Relaxed surfaces of RbTaO3 (C2/m)

Miller indices refer to the conventional cell with roughly a = 9.6 Å, b = 8.5 Å, c = 8.1 Å, beta = 94.9°. A slab's termination, or an adsorbate's site, needn't be the most stable one. Unless it was free, the lattice is the bulk crystal's, which may come from another functional.

A (001) slab with H added as an adsorbate (HO24Rb8Ta8, net moment 1 μB), relaxed in r2SCAN with the first 21 atoms held:
41
Lattice="6.4229 0 0 -0.7723 6.3763 0 0 0 32.1766" pbc="T T F"
Rb 1.397 2.481 7.33
O 5.498 1.018 7.513
Rb 0.407 5.393 8.858
O 2.949 1.223 9.051
O 4.833 3.37 9.056
Ta 4.915 1.397 9.168
O 0.358 1.604 9.958
O 4.2 5.943 10.014
O 2.2 3.777 10.302
Ta 4.179 4.183 10.746
Ta 2.083 1.761 10.81
O 4.021 2.167 11.219
O 2.061 0.014 11.598
O -0.516 4.344 11.601
Ta 1.337 4.53 12.363
O 1.441 2.558 12.5
O 3.296 4.683 12.474
Rb 5.68 0.689 12.714
O 0.935 4.888 14.093
Rb 4.692 4.193 14.8
Rb 2.037 1.228 14.876
O 5.818 0.529 15.599
Rb 1.039 4.75 16.926
O 3.436 0.76 17.188
O 5.298 2.887 17.205
Ta 5.422 0.895 17.334
O 0.844 1.09 18.073
O 4.686 5.419 18.117
O 2.676 3.311 18.528
Ta 2.582 1.198 18.915
Ta 4.7 3.668 18.911
O 4.541 1.65 19.349
O 1.8 5.82 19.623
O -0.009 3.822 19.764
Ta 1.887 3.951 20.345
O 1.934 2.023 20.614
O 3.816 4.187 20.661
Rb 6.286 0.125 20.897
O 1.305 4.454 22.179
Rb 5.211 3.212 22.811
H 1.865 4.948 22.791

A (001) slab with H added as an adsorbate (HO24Rb8Ta8, net moment 1 μB), relaxed in r2SCAN with the first 21 atoms held:
41
Lattice="6.4229 0 0 -0.7723 6.3763 0 0 0 32.1766" pbc="T T F"
Rb 1.397 2.481 7.33
O 5.498 1.018 7.513
Rb 0.407 5.393 8.858
O 2.949 1.223 9.051
O 4.833 3.37 9.056
Ta 4.915 1.397 9.168
O 0.358 1.604 9.958
O 4.2 5.943 10.014
O 2.2 3.777 10.302
Ta 4.179 4.183 10.746
Ta 2.083 1.761 10.81
O 4.021 2.167 11.219
O 2.061 0.014 11.598
O -0.516 4.344 11.601
Ta 1.337 4.53 12.363
O 1.441 2.558 12.5
O 3.296 4.683 12.474
Rb 5.68 0.689 12.714
O 0.935 4.888 14.093
Rb 4.692 4.193 14.8
Rb 2.037 1.228 14.876
O 5.81 0.535 15.619
Rb 1.026 4.769 16.953
O 3.419 0.705 17.217
O 5.285 2.901 17.213
Ta 5.423 0.906 17.355
O 0.854 1.098 18.079
O 4.699 5.448 18.154
O 2.696 3.324 18.477
Ta 2.586 1.422 18.818
Ta 4.757 3.704 18.954
O 4.572 1.679 19.337
O 0.077 3.897 19.712
O 1.873 5.992 19.95
Ta 1.855 3.931 20.624
O 1.977 2.013 20.654
O 3.84 4.155 20.673
H 2.821 0.044 20.803
Rb 6.26 0.22 20.933
O 1.306 4.352 22.264
Rb 5.136 3.604 23.127
